Relaxed structures: Mo6NiGa

In Mo6NiGa, every Mo atom was replaced by V, Nb or W. Each began in the structure of Mo6NiGa, and the atoms and the lattice relaxed within its symmetry.

Mo6NiGa (Pm-3), relaxed in LDA (GPAW):
{"group": "Pm-3", "cell": {"a": 4.837}, "sites": [["Ga", "1b", 0.5, 0.5, 0.5], ["Mo", "6f", 0, 0.5, 0.2498], ["Ni", "1a", 0, 0, 0]]}

Mo6NiGa (Pm-3), relaxed in r2SCAN+rVV10 (VASP):
{"group": "Pm-3", "cell": {"a": 4.897}, "sites": [["Ga", "1b", 0.5, 0.5, 0.5], ["Mo", "6f", 0, 0.5, 0.2502], ["Ni", "1a", 0, 0, 0]]}

V6NiGa (Pm-3), spin-polarized, relaxed in PBEsol (VASP):
{"group": "Pm-3", "cell": {"a": 4.666}, "sites": [["Ga", "1b", 0.5, 0.5, 0.5], ["Ni", "1a", 0, 0, 0], ["V", "6f", 0, 0.5, 0.2427]]}

Nb6NiGa (Pm-3), relaxed in PBEsol (VASP):
{"group": "Pm-3", "cell": {"a": 5.072}, "sites": [["Ga", "1b", 0.5, 0.5, 0.5], ["Nb", "6f", 0, 0.5, 0.2435], ["Ni", "1a", 0, 0, 0]]}

W6NiGa (Pm-3), relaxed in PBEsol (VASP):
{"group": "Pm-3", "cell": {"a": 4.915}, "sites": [["Ga", "1b", 0.5, 0.5, 0.5], ["Ni", "1a", 0, 0, 0], ["W", "6f", 0, 0.5, 0.2502]]}

W6NiGa (Pm-3), relaxed in LDA (GPAW):
{"group": "Pm-3", "cell": {"a": 4.874}, "sites": [["Ga", "1b", 0.5, 0.5, 0.5], ["Ni", "1a", 0, 0, 0], ["W", "6f", 0, 0.5, 0.2501]]}

W6NiGa (Pm-3), relaxed in BEEF-vdW (VASP):
{"group": "Pm-3", "cell": {"a": 4.969}, "sites": [["Ga", "1b", 0.5, 0.5, 0.5], ["Ni", "1a", 0, 0, 0], ["W", "6f", 0, 0.5, 0.2503]]}

W6NiGa (Pm-3), relaxed in r2SCAN+rVV10 (VASP):
{"group": "Pm-3", "cell": {"a": 4.926}, "sites": [["Ga", "1b", 0.5, 0.5, 0.5], ["Ni", "1a", 0, 0, 0], ["W", "6f", 0, 0.5, 0.2503]]}

V6NiGa (Pm-3), held on the lattice of Mo6NiGa, spin-polarized, relaxed in r2SCAN (VASP):
{"group": "Pm-3", "cell": {"a": 4.907}, "sites": [["Ga", "1b", 0.5, 0.5, 0.5], ["Ni", "1a", 0, 0, 0], ["V", "6f", 0, 0.5, 0.2416]]}

V6NiGa (Pm-3), held on the lattice of Mo6NiGa, spin-polarized, relaxed in PBEsol (VASP):
{"group": "Pm-3", "cell": {"a": 4.878}, "sites": [["Ga", "1b", 0.5, 0.5, 0.5], ["Ni", "1a", 0, 0, 0], ["V", "6f", 0, 0.5, 0.2426]]}
